Relaxed surfaces of HfGe (Pnma)

Miller indices refer to the conventional cell with roughly a = 7.0 Å, b = 3.9 Å, c = 5.3 Å. A slab's termination, or an adsorbate's site, needn't be the most stable one. Unless it was free, the lattice is the bulk crystal's, which may come from another functional.

A (210) slab (16 Ge and 16 Hf atoms), relaxed in PBEsol:
32
Lattice="5.2976 0 0 0 10.4103 0 0 0 23.5475" pbc="T T F"
Ge 4.453 4.699 7.348
Ge 3.493 9.904 7.348
Hf 3.348 2.136 7.845
Hf 4.598 7.341 7.845
Ge 0.773 2.771 7.943
Ge 1.876 7.976 7.943
Hf 0.71 0.041 8.27
Hf 1.939 5.246 8.27
Ge 4.555 1.756 10.158
Hf 4.582 4.472 10.164
Ge 3.391 6.961 10.158
Hf 3.364 9.678 10.164
Hf 1.955 2.373 10.673
Hf 0.694 7.578 10.673
Ge 1.777 5.07 10.929
Ge 0.872 10.275 10.929
Ge 3.52 4.081 12.618
Ge 4.426 9.286 12.618
Hf 4.603 1.573 12.874
Hf 3.343 6.778 12.874
Ge 1.906 2.189 13.39
Hf 0.715 4.678 13.383
Ge 0.742 7.395 13.39
Hf 1.934 9.883 13.383
Hf 3.358 3.905 15.277
Hf 4.588 9.11 15.277
Ge 3.422 1.175 15.604
Ge 4.524 6.38 15.604
Hf 0.699 1.81 15.703
Hf 1.949 7.015 15.703
Ge 0.844 4.452 16.2
Ge 1.805 9.657 16.2

A (001) slab (12 Ge and 12 Hf atoms), relaxed in PBEsol:
24
Lattice="3.8969 0 0 0 6.9015 0 0 0 29.4667" pbc="T T F"
Ge 2.923 3.672 7.513
Hf 0.974 5.474 7.708
Ge 2.923 0.425 8.189
Hf 0.974 2.256 8.781
Hf 2.923 4.696 10.157
Ge 0.974 6.583 10.234
Hf 2.923 1.209 11.31
Ge 0.974 3.124 11.295
Hf 0.974 5.666 12.799
Ge 2.923 3.77 12.916
Ge 2.923 0.331 13.873
Hf 0.974 2.215 14.028
Hf 2.923 4.687 15.438
Ge 0.974 6.57 15.594
Ge 0.974 3.132 16.551
Hf 2.923 1.235 16.668
Ge 2.923 3.778 18.172
Hf 0.974 5.693 18.157
Ge 2.923 0.318 19.233
Hf 0.974 2.206 19.31
Hf 2.923 4.646 20.686
Ge 0.974 6.476 21.278
Hf 2.923 1.428 21.759
Ge 0.974 3.229 21.953

A (110) slab (16 Ge and 16 Hf atoms), relaxed in PBEsol:
32
Lattice="5.2976 0 0 0 7.9257 0 0 0 28.0818" pbc="T T F"
Ge 2.084 4.236 7.845
Hf 4.736 3.362 7.872
Ge 4.46 0.78 8.101
Hf 1.967 1.626 8.848
Hf 3.346 6.434 9.268
Ge 0.782 7.171 9.356
Ge 3.397 3.853 10.062
Hf 0.674 4.654 10.38
Hf 4.59 1.536 10.892
Ge 1.808 2.337 11.4
Ge 4.512 6.888 11.636
Hf 1.952 7.647 12.07
Hf 3.351 4.598 12.636
Ge 0.808 5.37 13.009
Ge 3.484 1.98 13.376
Hf 0.715 2.788 13.814
Hf 4.583 7.577 14.268
Ge 1.814 0.459 14.706
Ge 4.49 4.995 15.073
Hf 1.947 5.767 15.446
Hf 3.345 2.718 16.012
Ge 0.785 3.477 16.446
Ge 3.49 0.102 16.682
Hf 0.708 0.903 17.19
Hf 4.623 5.711 17.702
Ge 1.901 6.512 18.02
Ge 4.516 3.194 18.725
Hf 1.952 3.931 18.813
Hf 3.331 0.814 19.234
Ge 0.838 1.66 19.98
Ge 3.214 6.129 20.237
Hf 0.562 7.003 20.21

A (211) slab (20 Ge and 20 Hf atoms), relaxed in PBEsol:
40
Lattice="6.5765 0 0 -1.9583 9.3298 0 0 0 25.4967" pbc="T T F"
Ge 1.292 2.532 7.501
Hf 0.073 0.037 7.777
Ge 4.446 6.652 7.899
Ge 0.3 7.603 7.928
Ge 5.351 2.491 8.135
Hf 3.295 4.153 8.238
Hf 3.187 0.792 8.326
Hf 0.012 4.894 8.719
Hf 2.322 7.324 9.751
Ge 5.463 0.428 10.073
Hf 0.951 2.153 10.348
Ge 4.558 5.55 10.373
Ge 2.024 4.676 10.451
Hf -0.991 8.049 10.486
Ge 2.997 0.483 10.94
Hf 4.296 2.9 10.943
Hf 0.003 5.209 12.116
Ge 1.247 7.603 12.288
Hf 5.242 0.04 12.742
Ge 2.247 3.412 12.725
Ge -0.289 2.573 12.771
Hf 3.293 5.946 12.754
Ge -1.247 7.713 13.208
Hf 1.956 0.776 13.381
Hf 4.239 3.086 14.554
Ge -1.038 5.503 14.557
Ge -0.066 1.31 15.046
Hf 0.991 7.267 15.01
Ge 3.977 0.435 15.124
Hf 1.007 3.833 15.149
Ge 3.072 5.558 15.424
Hf 4.255 7.991 15.746
Hf 1.946 1.091 16.778
Hf 5.348 5.194 17.17
Hf 5.24 1.833 17.258
Ge 3.184 3.495 17.362
Ge -0.3 7.712 17.568
Ge 2.13 8.664 17.597
Hf 1.886 5.949 17.72
Ge 0.666 3.454 17.996
